Relaxed surfaces of CdInSbTe (Pmn21)

Miller indices refer to the conventional cell with roughly a = 4.5 Å, b = 9.1 Å, c = 6.4 Å. A slab's termination, or an adsorbate's site, needn't be the most stable one. Unless it was free, the lattice is the bulk crystal's, which may come from another functional.

A (010) slab (4 Cd, 4 In, 4 Sb and 4 Te atoms), relaxed in r2SCAN+rVV10:
16
Lattice="4.5439 0 0 0 6.4537 0 0 0 30.3586" pbc="T T F"
Te 0 1.447 6.816
Cd 2.272 2.868 7.59
In 0 0.144 9.338
Sb 2.272 4.97 9.354
In 2.272 3.348 11.637
Sb 0 1.715 11.675
Cd 0 0.051 13.894
Te 2.272 4.827 14.067
Te 0 1.601 16.292
Cd 2.272 3.278 16.465
In 0 0.121 18.721
Sb 2.272 4.942 18.683
Sb 0 1.743 21.005
In 2.272 3.371 21.02
Cd 0 6.094 22.769
Te 2.272 4.674 23.543

A (100) slab (6 Cd, 6 In, 6 Sb and 6 Te atoms), relaxed in r2SCAN+rVV10:
24
Lattice="6.4537 0 0 0 9.1219 0 0 0 25.7397" pbc="T T F"
Sb 5.083 3.438 6.697
Te 4.749 7.981 6.84
Cd 3.606 1.313 7.655
In 3.587 5.563 7.656
In 6.344 3.499 9.225
Cd 6.281 7.943 9.192
Te 1.467 1.129 9.453
Sb 1.532 5.76 9.509
Sb 4.819 3.371 11.611
Te 4.705 7.997 11.616
Cd 3.084 1.209 11.816
In 3.154 5.607 11.814
In 6.38 3.515 13.926
Cd 6.311 7.913 13.924
Te 1.478 1.125 14.124
Sb 1.592 5.751 14.128
Sb 4.759 3.362 16.231
Te 4.693 7.993 16.287
Cd 3.054 1.179 16.548
In 3.117 5.623 16.515
In 0.36 3.559 18.084
Cd 0.38 7.809 18.085
Te 1.522 1.141 18.9
Sb 1.856 5.684 19.042

A (122) slab (10 Cd, 10 In, 10 Sb and 10 Te atoms), relaxed in r2SCAN+rVV10 with the first 8 atoms held:
40
Lattice="11.1462 0 0 -3.7367 10.5307 0 0 0 23.6229" pbc="T T F"
Cd -0.017 6.869 11.748
Te 4.6 9.567 11.75
Sb 4.691 1.581 11.821
In 3.741 4.182 11.777
Te 8.321 6.948 11.757
Cd 7.409 9.615 11.814
In 7.462 1.719 11.875
Sb 0.97 4.298 11.869
Sb 8.187 6.682 6.813
Te 4.464 9.446 6.844
Te 4.525 1.6 6.942
Sb 0.82 4.033 6.906
In -0.336 6.471 7.648
Cd 7.117 9.085 7.622
Cd 7.2 1.329 7.729
In 3.449 4.035 7.788
In 7.509 5.581 9.318
Cd 3.734 8.289 9.286
Te 0.905 0.336 9.432
Cd 3.741 0.466 9.426
Te 0.882 8.276 9.43
In 0.079 3.065 9.489
Sb 8.427 2.951 9.558
Sb 4.71 5.69 9.601
Te 0.995 8.295 13.988
Sb 1.056 0.325 14.06
Te 4.618 5.664 14.067
In 0.034 2.921 14.163
Sb 8.384 2.978 14.206
Cd 7.448 5.6 14.156
In 3.858 0.475 14.307
Cd 3.849 8.427 14.296
Cd -0.264 6.59 15.762
Cd 3.604 3.801 15.903
In 7.105 9.325 15.902
In 7.221 1.216 16.029
Te 0.872 4.196 16.555
Te 8.255 6.857 16.586
Sb 4.563 1.404 16.854
Sb 4.534 9.306 16.875

A (010) slab (6 Cd, 6 In, 6 Sb and 6 Te atoms), relaxed in r2SCAN+rVV10 with the first 8 atoms held:
24
Lattice="4.5439 0 0 0 6.4537 0 0 0 39.4805" pbc="T T F"
Te 0 1.546 16.312
Cd 2.272 3.198 16.385
Sb 2.272 4.902 18.551
In 0 0.035 18.698
In 2.272 3.262 20.782
Sb 0 1.675 20.929
Cd 0 6.424 23.095
Te 2.272 4.773 23.169
Te 0 1.409 6.793
Cd 2.272 2.837 7.558
In 0 0.109 9.317
Sb 2.272 4.935 9.324
In 2.272 3.314 11.606
Sb 0 1.682 11.654
Cd 0 0.029 13.887
Te 2.272 4.796 14.028
Te 0 1.569 25.452
Cd 2.272 3.255 25.594
Sb 2.272 4.909 27.827
In 0 0.087 27.875
Sb 0 1.708 30.157
In 2.272 3.336 30.164
Cd 0 6.064 31.922
Te 2.272 4.636 32.687
